Relaxed structures from a DFT study of Hf on Ru's site at the basal ⟨a⟩ edge dislocation in Ru (P63/mmc)

They can include metastable forms and reference structures, such as a clean host or a free molecule. Learned potentials proposed many of the starting structures, and made any amorphous part.

The defect in the dipole's cell (HfRu743), relaxed in PBEsol with the first 499 atoms held:
744
Lattice="41.8698 0 0 0.0729 25.5336 2.3305 0 0 9.3219" pbc="T T T"
Ru 9.901 5.577 0.554
Ru 4.471 1.298 0.74
Ru 15.733 1.311 0.733
Ru 7.262 1.406 0.698
Ru 10.095 1.443 0.69
Ru 12.938 1.419 0.696
Ru 4.173 5.471 0.749
Ru 16.022 5.474 0.738
Ru 7.103 5.578 0.681
Ru 13.245 5.621 0.669
Ru 24.102 0.865 0.804
Ru 21.319 1.009 0.784
Ru 1.676 1.15 0.764
Ru 18.534 1.159 0.763
Ru 29.698 4.915 0.788
Ru 26.981 4.971 0.786
Ru 24.264 5.072 0.781
Ru 37.849 5.077 0.781
Ru 21.541 5.201 0.775
Ru 40.57 5.202 0.775
Ru 1.43 5.335 0.768
Ru 18.815 5.339 0.767
Ru 8.628 3.496 1.405
Ru 11.547 3.532 1.365
Ru 0.19 3.17 1.537
Ru 20.036 3.173 1.536
Ru 2.963 3.311 1.514
Ru 17.249 3.324 1.504
Ru 5.788 3.47 1.456
Ru 14.428 3.473 1.461
Ru 31.063 7.032 1.546
Ru 25.691 7.139 1.548
Ru 28.376 7.061 1.546
Ru 33.751 7.065 1.547
Ru 36.436 7.144 1.549
Ru 25.809 11.398 1.529
Ru 23.187 11.537 1.545
Ru 23.345 15.846 1.531
Ru 25.554 2.906 1.566
Ru 22.799 3.031 1.552
Ru 23.013 7.254 1.551
Ru 39.115 7.257 1.551
Ru 20.35 7.39 1.56
Ru 41.782 7.389 1.557
Ru 2.553 7.53 1.575
Ru 17.712 7.539 1.58
Ru 5.15 7.698 1.622
Ru 15.136 7.723 1.636
Ru 20.576 11.691 1.563
Ru 41.578 11.687 1.561
Ru 2.316 11.837 1.58
Ru 17.971 11.848 1.583
Ru 4.92 11.984 1.602
Ru 15.368 11.998 1.605
Ru 7.533 12.089 1.621
Ru 10.146 12.115 1.636
Ru 12.755 12.094 1.623
Ru 20.738 16.004 1.55
Ru 2.19 16.139 1.56
Ru 18.112 16.15 1.561
Ru 4.835 16.262 1.568
Ru 7.493 16.35 1.574
Ru 15.468 16.273 1.569
Ru 10.153 16.38 1.577
Ru 12.812 16.356 1.575
Ru 7.663 7.888 1.708
Ru 12.62 7.874 1.74
Ru 10.159 7.818 1.769
Ru 11.422 5.6 2.842
Ru 8.68 5.588 2.918
Ru 8.665 1.425 3.028
Ru 11.523 1.447 3.008
Ru 14.332 1.374 3.049
Ru 5.598 5.536 3.048
Ru 22.711 0.936 3.125
Ru 19.927 1.083 3.104
Ru 3.072 1.224 3.084
Ru 17.135 1.235 3.081
Ru 5.876 1.366 3.051
Ru 28.34 4.937 3.118
Ru 31.057 4.91 3.119
Ru 25.622 5.018 3.114
Ru 36.492 5.023 3.114
Ru 22.904 5.135 3.109
Ru 39.209 5.138 3.109
Ru 0.062 5.268 3.103
Ru 20.179 5.269 3.102
Ru 2.804 5.402 3.094
Ru 17.424 5.408 3.087
Ru 14.637 5.551 3.055
Ru 28.409 9.181 3.082
Ru 31.069 9.156 3.08
Ru 33.728 9.185 3.083
Ru 25.753 9.265 3.088
Ru 36.386 9.271 3.089
Ru 23.11 9.389 3.096
Ru 39.031 9.393 3.096
Ru 20.483 9.535 3.108
Ru 41.662 9.532 3.106
Ru 2.405 9.682 3.123
Ru 17.877 9.694 3.126
Ru 23.251 13.691 3.074
Ru 20.646 13.848 3.094
Ru 2.259 13.991 3.11
Ru 18.035 14.002 3.112
Ru 4.883 14.128 3.126
Ru 15.413 14.139 3.127
Ru 7.516 14.218 3.138
Ru 12.781 14.225 3.141
Ru 10.149 14.255 3.145
Ru 23.505 17.998 3.076
Ru 20.871 18.149 3.099
Ru 18.208 18.285 3.106
Ru 4.784 18.389 3.108
Ru 15.529 18.399 3.109
Ru 7.47 18.469 3.11
Ru 10.157 18.503 3.111
Ru 12.845 18.476 3.11
Ru 21.185 22.365 3.122
Ru 18.419 22.509 3.104
Ru 4.67 22.621 3.091
Ru 15.664 22.633 3.09
Ru 7.418 22.709 3.08
Ru 10.166 22.745 3.076
Ru 12.916 22.717 3.08
Ru 4.992 9.849 3.151
Ru 15.295 9.866 3.158
Ru 7.577 9.971 3.202
Ru 10.145 9.992 3.228
Ru 12.716 9.982 3.209
Ru 10.095 3.496 3.707
Ru 12.965 3.523 3.729
Ru 4.374 3.387 3.818
Ru 15.847 3.402 3.819
Ru 7.219 3.535 3.766
Ru 6.004 24.78 3.836
Ru 14.339 24.794 3.835
Ru 8.776 24.852 3.818
Ru 11.563 24.857 3.816
Ru 26.929 2.857 3.902
Ru 24.178 2.965 3.89
Ru 21.42 3.101 3.875
Ru 40.679 3.101 3.876
Ru 1.574 3.241 3.858
Ru 18.645 3.248 3.851
Ru 29.719 7.038 3.877
Ru 32.407 7.041 3.877
Ru 27.032 7.095 3.877
Ru 35.094 7.098 3.878
Ru 24.351 7.192 3.88
Ru 37.776 7.198 3.88
Ru 21.679 7.32 3.885
Ru 40.451 7.322 3.884
Ru 1.236 7.458 3.894
Ru 19.028 7.463 3.896
Ru 3.858 7.61 3.922
Ru 16.419 7.627 3.931
Ru 27.124 11.348 3.852
Ru 24.496 11.463 3.868
Ru 21.881 11.614 3.884
Ru 1.012 11.762 3.901
Ru 19.273 11.769 3.903
Ru 3.618 11.914 3.922
Ru 16.671 11.926 3.925
Ru 6.225 12.043 3.942
Ru 14.065 12.057 3.946
Ru 22.046 15.927 3.871
Ru 19.427 16.079 3.886
Ru 3.511 16.205 3.895
Ru 16.792 16.215 3.895
Ru 6.163 16.311 3.901
Ru 14.141 16.321 3.902
Ru 8.823 16.374 3.906
Ru 11.482 16.376 3.906
Ru 22.414 20.2 3.89
Ru 19.677 20.339 3.882
Ru 3.369 20.455 3.876
Ru 16.955 20.466 3.876
Ru 6.086 20.557 3.871
Ru 8.803 20.618 3.868
Ru 11.521 20.618 3.868
Ru 14.239 20.567 3.871
Ru 22.684 24.381 3.895
Ru 19.899 24.53 3.872
Ru 3.228 24.663 3.855
Ru 17.116 24.674 3.852
Ru 6.408 7.809 3.983
Ru 13.884 7.835 4.021
Ru 8.841 12.116 3.961
Ru 11.449 12.112 3.962
Ru 8.9 7.882 4.086
Ru 11.399 7.853 4.086
Ru 10.269 5.571 5.209
Ru 13.051 5.58 5.301
Ru 21.319 1.009 5.445
Ru 1.677 1.151 5.426
Ru 18.533 1.158 5.423
Ru 4.471 1.296 5.399
Ru 15.732 1.314 5.398
Ru 7.263 1.408 5.362
Ru 10.099 1.441 5.35
Ru 12.938 1.415 5.354
Ru 29.699 4.918 5.45
Ru 26.981 4.971 5.446
Ru 24.264 5.072 5.442
Ru 37.85 5.078 5.442
Ru 21.542 5.2 5.436
Ru 40.57 5.203 5.437
Ru 1.424 5.335 5.429
Ru 18.805 5.34 5.428
Ru 4.2 5.466 5.408
Ru 16.055 5.485 5.403
Ru 6.974 5.611 5.356
Ru 27.08 9.217 5.416
Ru 29.738 9.161 5.411
Ru 32.398 9.161 5.412
Ru 35.058 9.222 5.416
Ru 24.429 9.324 5.422
Ru 37.711 9.328 5.423
Ru 21.794 9.461 5.431
Ru 40.349 9.462 5.431
Ru 1.101 9.605 5.444
Ru 19.177 9.613 5.447
Ru 24.552 13.614 5.393
Ru 21.949 13.77 5.415
Ru 0.951 13.918 5.433
Ru 19.341 13.926 5.434
Ru 3.57 14.062 5.449
Ru 22.193 18.076 5.422
Ru 19.542 18.219 5.433
Ru 3.444 18.335 5.437
Ru 16.87 18.346 5.438
Ru 6.126 18.435 5.439
Ru 14.188 18.442 5.44
Ru 8.813 18.493 5.441
Ru 11.502 18.498 5.441
Ru 19.799 22.439 5.442
Ru 3.295 22.563 5.428
Ru 17.041 22.574 5.428
Ru 6.044 22.671 5.416
Ru 8.793 22.734 5.408
Ru 11.54 22.739 5.406
Ru 14.29 22.681 5.415
Ru 24.102 0.865 5.465
Ru 3.703 9.761 5.466
Ru 16.585 9.782 5.469
Ru 6.28 9.925 5.505
Ru 14.003 9.938 5.516
Ru 16.725 14.076 5.45
Ru 6.198 14.183 5.463
Ru 8.833 14.246 5.474
Ru 14.098 14.19 5.466
Ru 11.465 14.251 5.474
Ru 22.573 22.291 5.466
Ru 8.864 9.995 5.552
Ru 11.425 9.997 5.553
Ru 8.654 3.524 6.037
Ru 5.778 3.46 6.131
Ru 11.563 3.492 6.06
Ru 14.411 3.491 6.104
Ru 10.173 24.868 6.145
Ru 25.555 2.905 6.227
Ru 22.8 3.03 6.213
Ru 0.189 3.17 6.199
Ru 20.034 3.174 6.195
Ru 2.968 3.313 6.171
Ru 17.253 3.323 6.17
Ru 31.063 7.032 6.207
Ru 25.691 7.139 6.209
Ru 28.375 7.061 6.207
Ru 33.75 7.065 6.208
Ru 36.436 7.144 6.209
Ru 23.013 7.254 6.212
Ru 39.115 7.258 6.212
Ru 20.35 7.39 6.219
Ru 41.782 7.389 6.219
Ru 2.556 7.528 6.234
Ru 17.717 7.541 6.242
Ru 25.809 11.4 6.19
Ru 23.187 11.538 6.206
Ru 20.576 11.691 6.224
Ru 41.578 11.687 6.222
Ru 2.316 11.837 6.241
Ru 17.971 11.849 6.244
Ru 23.345 15.846 6.192
Ru 20.739 16.005 6.21
Ru 2.19 16.139 6.221
Ru 18.112 16.15 6.222
Ru 4.835 16.262 6.229
Ru 7.493 16.349 6.235
Ru 15.468 16.273 6.23
Ru 10.152 16.38 6.238
Ru 12.812 16.356 6.235
Ru 21.04 20.27 6.215
Ru 18.316 20.404 6.209
Ru 4.727 20.509 6.204
Ru 15.597 20.52 6.204
Ru 7.445 20.594 6.2
Ru 10.162 20.626 6.198
Ru 12.879 20.6 6.2
Ru 24.083 24.305 6.236
Ru 21.291 24.456 6.213
Ru 1.84 24.595 6.194
Ru 18.507 24.604 6.193
Ru 4.617 24.726 6.174
Ru 15.727 24.736 6.174
Ru 7.388 24.823 6.159
Ru 12.949 24.831 6.153
Ru 5.148 7.696 6.282
Ru 15.139 7.734 6.302
Ru 4.92 11.984 6.263
Ru 15.369 11.998 6.266
Ru 7.533 12.088 6.28
Ru 10.145 12.115 6.297
Ru 12.755 12.094 6.286
Ru 10.139 7.82 6.431
Ru 7.669 7.877 6.381
Ru 12.633 7.89 6.387
Ru 8.727 5.606 7.514
Ru 11.46 5.591 7.553
Ru 3.073 1.223 7.745
Ru 17.135 1.237 7.741
Ru 5.872 1.363 7.715
Ru 8.673 1.441 7.674
Ru 11.529 1.432 7.689
Ru 14.325 1.382 7.705
Ru 5.578 5.539 7.727
Ru 14.614 5.551 7.693
Ru 28.409 9.181 7.743
Ru 31.068 9.156 7.74
Ru 33.728 9.184 7.744
Ru 25.753 9.266 7.749
Ru 23.251 13.691 7.735
Ru 7.418 22.709 7.742
Ru 10.167 22.744 7.737
Ru 12.915 22.716 7.74
Ru 22.712 0.935 7.785
Ru 19.926 1.083 7.765
Ru 28.34 4.937 7.779
Ru 31.057 4.91 7.78
Ru 25.622 5.018 7.775
Ru 36.492 5.023 7.775
Ru 22.904 5.135 7.77
Ru 39.209 5.138 7.77
Ru 0.06 5.268 7.764
Ru 20.178 5.269 7.763
Ru 2.807 5.401 7.752
Ru 17.427 5.41 7.752
Ru 36.386 9.271 7.75
Ru 23.109 9.389 7.757
Ru 39.031 9.393 7.757
Ru 20.483 9.535 7.768
Ru 41.662 9.532 7.768
Ru 2.405 9.682 7.783
Ru 17.878 9.694 7.788
Ru 4.992 9.846 7.812
Ru 15.296 9.871 7.82
Ru 20.646 13.849 7.755
Ru 2.259 13.991 7.771
Ru 18.035 14.002 7.772
Ru 4.883 14.127 7.786
Ru 15.413 14.14 7.789
Ru 7.516 14.219 7.8
Ru 12.781 14.225 7.801
Ru 10.149 14.255 7.806
Ru 20.871 18.149 7.758
Ru 18.207 18.285 7.767
Ru 4.785 18.389 7.769
Ru 15.53 18.399 7.77
Ru 7.469 18.47 7.771
Ru 10.158 18.503 7.772
Ru 12.845 18.476 7.771
Ru 21.182 22.366 7.782
Ru 18.419 22.508 7.765
Ru 4.671 22.622 7.751
Ru 15.664 22.633 7.752
Ru 7.572 9.978 7.861
Ru 10.147 9.992 7.889
Ru 12.711 9.979 7.872
Ru 7.233 3.523 8.403
Ru 10.09 3.501 8.373
Ru 12.978 3.547 8.415
Ru 21.419 3.101 8.536
Ru 40.678 3.101 8.538
Ru 1.576 3.241 8.517
Ru 18.647 3.249 8.515
Ru 4.365 3.387 8.488
Ru 15.836 3.402 8.469
Ru 29.719 7.039 8.538
Ru 32.407 7.04 8.538
Ru 27.032 7.094 8.539
Ru 35.094 7.1 8.539
Ru 24.351 7.193 8.541
Ru 37.776 7.197 8.541
Ru 21.679 7.32 8.545
Ru 40.451 7.322 8.545
Ru 27.124 11.346 8.514
Ru 24.496 11.464 8.529
Ru 21.881 11.613 8.545
Ru 22.045 15.927 8.533
Ru 19.428 16.078 8.547
Ru 19.678 20.338 8.543
Ru 3.37 20.455 8.537
Ru 16.956 20.466 8.537
Ru 6.086 20.557 8.532
Ru 8.803 20.615 8.529
Ru 11.521 20.622 8.529
Ru 14.238 20.566 8.532
Ru 19.899 24.531 8.533
Ru 3.229 24.663 8.515
Ru 17.116 24.675 8.513
Ru 6.003 24.781 8.498
Ru 8.778 24.85 8.479
Ru 14.338 24.793 8.495
Ru 11.565 24.858 8.479
Ru 26.929 2.857 8.563
Ru 24.178 2.964 8.551
Ru 1.237 7.458 8.554
Ru 19.03 7.463 8.559
Ru 3.858 7.607 8.583
Ru 16.42 7.631 8.595
Ru 1.012 11.762 8.562
Ru 19.273 11.769 8.564
Ru 3.618 11.912 8.583
Ru 16.671 11.928 8.587
Ru 6.224 12.047 8.604
Ru 8.841 12.112 8.62
Ru 11.449 12.118 8.625
Ru 14.064 12.053 8.607
Ru 3.511 16.204 8.556
Ru 16.792 16.216 8.557
Ru 6.163 16.312 8.562
Ru 14.141 16.32 8.564
Ru 8.823 16.373 8.567
Ru 11.483 16.377 8.567
Ru 22.405 20.2 8.551
Ru 22.684 24.38 8.554
Ru 6.411 7.811 8.66
Ru 13.888 7.837 8.66
Ru 8.905 7.877 8.739
Ru 11.405 7.865 8.753
Ru 27.08 9.218 10.076
Ru 29.738 9.159 10.072
Ru 32.398 9.162 10.073
Ru 35.058 9.221 10.077
Ru 24.429 9.323 10.083
Ru 37.71 9.328 10.084
Ru 21.794 9.461 10.093
Ru 40.349 9.461 10.092
Ru 1.102 9.605 10.105
Ru 19.177 9.613 10.107
Ru 3.701 9.763 10.126
Ru 16.581 9.779 10.133
Ru 24.551 13.611 10.053
Ru 21.949 13.771 10.076
Ru 0.951 13.918 10.094
Ru 19.341 13.926 10.095
Ru 3.57 14.063 10.11
Ru 16.725 14.075 10.112
Ru 6.198 14.181 10.124
Ru 8.833 14.248 10.134
Ru 11.465 14.249 10.136
Ru 14.098 14.192 10.126
Ru 22.192 18.076 10.081
Ru 19.542 18.219 10.095
Ru 3.444 18.335 10.098
Ru 16.87 18.346 10.099
Ru 6.126 18.434 10.101
Ru 14.188 18.444 10.101
Ru 8.813 18.495 10.102
Ru 11.502 18.497 10.102
Ru 22.571 22.291 10.124
Ru 19.8 22.439 10.104
Ru 3.295 22.563 10.089
Ru 17.041 22.575 10.089
Ru 6.044 22.671 10.077
Ru 8.793 22.735 10.068
Ru 11.541 22.739 10.069
Ru 14.289 22.68 10.076
Ru 6.283 9.923 10.167
Ru 14.004 9.938 10.177
Ru 8.863 10.001 10.21
Ru 11.424 9.991 10.218
Ru 4.617 24.724 10.837
Ru 15.725 24.739 10.833
Ru 7.392 24.823 10.816
Ru 12.953 24.833 10.817
Ru 10.167 24.869 10.807
Ru 21.041 20.27 10.877
Ru 18.316 20.404 10.87
Ru 4.728 20.509 10.865
Ru 15.597 20.52 10.865
Ru 7.445 20.593 10.861
Ru 10.162 20.626 10.859
Ru 12.88 20.6 10.861
Ru 24.082 24.303 10.898
Ru 21.292 24.456 10.874
Ru 1.84 24.595 10.855
Ru 18.506 24.604 10.854
Ru 29.638 0.694 0.839
Ru 32.43 0.683 0.842
Ru 35.208 0.744 0.822
Ru 26.871 0.754 0.822
Ru 37.988 0.869 0.804
Ru 40.765 1.008 0.785
Ru 32.417 4.921 0.79
Ru 35.132 4.977 0.786
Ru 31.088 15.544 1.427
Ru 33.66 15.541 1.433
Ru 28.44 11.314 1.517
Ru 31.073 11.281 1.51
Ru 33.706 11.312 1.515
Ru 36.34 11.397 1.529
Ru 38.965 11.535 1.544
Ru 28.519 15.56 1.45
Ru 25.932 15.674 1.502
Ru 36.245 15.662 1.496
Ru 38.827 15.84 1.533
Ru 41.435 15.998 1.55
Ru 28.299 2.827 1.578
Ru 31.048 2.797 1.581
Ru 33.798 2.815 1.578
Ru 36.545 2.909 1.568
Ru 39.298 3.031 1.554
Ru 28.611 17.648 2.931
Ru 33.589 17.615 2.871
Ru 31.121 17.739 2.884
Ru 28.468 13.442 3.033
Ru 31.081 13.418 3.018
Ru 33.692 13.438 3.032
Ru 26.098 17.819 3.026
Ru 36.103 17.804 3.029
Ru 25.486 0.807 3.143
Ru 36.595 0.799 3.146
Ru 39.374 0.934 3.126
Ru 0.285 1.078 3.106
Ru 33.774 4.944 3.116
Ru 25.855 13.543 3.052
Ru 36.308 13.537 3.051
Ru 38.913 13.684 3.073
Ru 41.518 13.841 3.093
Ru 38.68 17.994 3.076
Ru 41.318 18.142 3.098
Ru 2.107 18.275 3.106
Ru 23.958 22.217 3.147
Ru 38.241 22.219 3.149
Ru 41.031 22.361 3.121
Ru 1.916 22.499 3.105
Ru 28.259 0.713 3.164
Ru 31.036 0.676 3.175
Ru 33.822 0.706 3.163
Ru 26.77 22.063 3.203
Ru 35.457 22.091 3.187
Ru 29.614 22.049 3.261
Ru 32.459 22.071 3.268
Ru 29.757 11.286 3.843
Ru 32.389 11.286 3.842
Ru 29.805 15.534 3.763
Ru 32.364 15.535 3.762
Ru 27.225 15.605 3.807
Ru 34.955 15.595 3.798
Ru 24.643 15.762 3.849
Ru 37.535 15.75 3.845
Ru 29.675 2.802 3.911
Ru 32.424 2.803 3.91
Ru 35.172 2.861 3.903
Ru 37.921 2.966 3.891
Ru 35.024 11.35 3.851
Ru 37.654 11.461 3.867
Ru 40.273 11.61 3.883
Ru 40.129 15.921 3.872
Ru 0.877 16.07 3.886
Ru 37.058 20.048 3.919
Ru 25.158 20.056 3.913
Ru 39.794 20.195 3.886
Ru 0.649 20.33 3.882
Ru 25.473 24.232 3.921
Ru 36.747 24.244 3.931
Ru 39.538 24.379 3.894
Ru 0.448 24.524 3.874
Hf 34.009 19.934 4.04
Ru 28.064 19.958 3.986
Ru 28.255 24.133 3.962
Ru 31.071 24.123 3.978
Ru 33.934 24.106 3.964
Ru 30.854 19.955 4.123
Ru 29.855 17.659 5.225
Ru 32.369 17.669 5.226
Ru 34.872 17.646 5.349
Ru 27.359 17.715 5.312
Ru 40.764 1.006 5.445
Ru 32.416 4.919 5.449
Ru 35.133 4.976 5.447
Ru 29.775 13.42 5.354
Ru 32.384 13.416 5.35
Ru 27.158 13.483 5.372
Ru 35.002 13.477 5.372
Ru 37.613 13.607 5.391
Ru 40.215 13.765 5.414
Ru 24.81 17.915 5.389
Ru 37.384 17.913 5.388
Ru 39.996 18.07 5.423
Ru 0.773 18.21 5.433
Ru 0.537 22.431 5.443
Ru 29.643 0.69 5.5
Ru 32.433 0.686 5.504
Ru 35.208 0.748 5.487
Ru 26.871 0.752 5.482
Ru 37.986 0.865 5.465
Ru 25.36 22.14 5.497
Ru 36.821 22.127 5.502
Ru 39.639 22.287 5.464
Ru 28.214 22.015 5.578
Ru 31.086 22.04 5.607
Ru 33.957 22.044 5.605
Ru 31.087 15.539 6.085
Ru 33.651 15.539 6.109
Ru 28.514 15.553 6.114
Ru 28.299 2.826 6.237
Ru 31.049 2.795 6.242
Ru 33.798 2.826 6.239
Ru 36.546 2.908 6.227
Ru 39.298 3.032 6.214
Ru 28.44 11.313 6.177
Ru 31.073 11.279 6.171
Ru 33.706 11.312 6.178
Ru 36.341 11.396 6.19
Ru 38.966 11.536 6.206
Ru 36.251 15.648 6.16
Ru 25.933 15.678 6.161
Ru 38.831 15.84 6.193
Ru 41.435 15.997 6.21
Ru 23.787 20.128 6.229
Ru 38.408 20.126 6.229
Ru 41.16 20.263 6.217
Ru 2.01 20.394 6.209
Ru 38.135 24.297 6.237
Ru 40.928 24.451 6.215
Ru 26.563 19.99 6.263
Ru 35.668 19.957 6.302
Ru 29.674 24.097 6.305
Ru 32.512 24.122 6.297
Ru 26.87 24.17 6.269
Ru 35.347 24.177 6.275
Ru 29.681 19.933 6.474
Ru 32.35 19.923 6.486
Ru 31.097 17.733 7.522
Ru 33.589 17.65 7.587
Ru 28.617 17.652 7.593
Ru 28.468 13.442 7.695
Ru 31.079 13.419 7.679
Ru 33.69 13.438 7.694
Ru 25.854 13.543 7.713
Ru 36.309 13.533 7.713
Ru 38.913 13.685 7.734
Ru 26.098 17.822 7.687
Ru 36.107 17.784 7.679
Ru 23.511 18 7.741
Ru 38.684 17.993 7.739
Ru 28.256 0.716 7.821
Ru 31.037 0.677 7.833
Ru 33.822 0.711 7.826
Ru 25.486 0.805 7.805
Ru 36.597 0.806 7.803
Ru 39.375 0.935 7.785
Ru 0.285 1.078 7.767
Ru 33.775 4.941 7.779
Ru 41.518 13.842 7.754
Ru 41.317 18.142 7.76
Ru 2.108 18.275 7.767
Ru 23.96 22.216 7.811
Ru 38.246 22.215 7.809
Ru 41.025 22.36 7.783
Ru 1.918 22.499 7.766
Ru 29.624 22.026 7.939
Ru 35.396 22.036 7.873
Ru 26.772 22.069 7.855
Ru 32.532 22.051 7.929
Ru 29.805 15.536 8.425
Ru 32.365 15.539 8.418
Ru 29.757 11.287 8.503
Ru 32.389 11.286 8.504
Ru 35.023 11.348 8.513
Ru 37.654 11.463 8.529
Ru 40.273 11.61 8.544
Ru 27.222 15.601 8.468
Ru 34.95 15.59 8.458
Ru 37.537 15.75 8.51
Ru 24.644 15.764 8.51
Ru 40.129 15.921 8.533
Ru 0.877 16.07 8.547
Ru 39.791 20.194 8.55
Ru 0.651 20.33 8.543
Ru 0.448 24.523 8.534
Ru 29.674 2.804 8.57
Ru 32.424 2.802 8.572
Ru 35.172 2.861 8.565
Ru 37.921 2.969 8.551
Ru 27.976 19.929 8.643
Ru 25.18 20.062 8.576
Ru 37.038 20.052 8.578
Ru 28.259 24.133 8.62
Ru 31.089 24.106 8.63
Ru 33.939 24.121 8.631
Ru 25.474 24.233 8.583
Ru 36.734 24.222 8.582
Ru 39.536 24.377 8.556
Ru 33.985 19.955 8.698
Ru 31.151 19.987 8.774
Ru 29.844 17.654 9.891
Ru 32.356 17.68 9.894
Ru 34.844 17.694 9.944
Ru 29.776 13.417 10.015
Ru 32.383 13.421 10.012
Ru 27.159 13.486 10.034
Ru 35.003 13.478 10.033
Ru 27.354 17.712 9.98
Ru 37.612 13.608 10.053
Ru 40.214 13.765 10.075
Ru 24.81 17.913 10.051
Ru 37.387 17.906 10.054
Ru 39.992 18.07 10.084
Ru 0.774 18.21 10.093
Ru 39.634 22.287 10.127
Ru 0.538 22.432 10.103
Ru 28.206 22.008 10.222
Ru 25.366 22.141 10.164
Ru 36.838 22.141 10.162
Ru 33.95 22.001 10.277
Ru 31.071 22.062 10.274
Ru 26.581 19.993 10.938
Ru 35.652 19.954 10.884
Ru 23.784 20.128 10.888
Ru 38.4 20.127 10.888
Ru 41.162 20.264 10.876
Ru 2.009 20.394 10.87
Ru 26.875 24.169 10.932
Ru 35.329 24.172 10.922
Ru 38.139 24.307 10.897
Ru 40.927 24.452 10.875
Ru 29.657 24.122 10.957
Ru 32.529 24.115 10.954
Ru 32.32 19.93 11.096
Ru 29.638 19.953 11.077
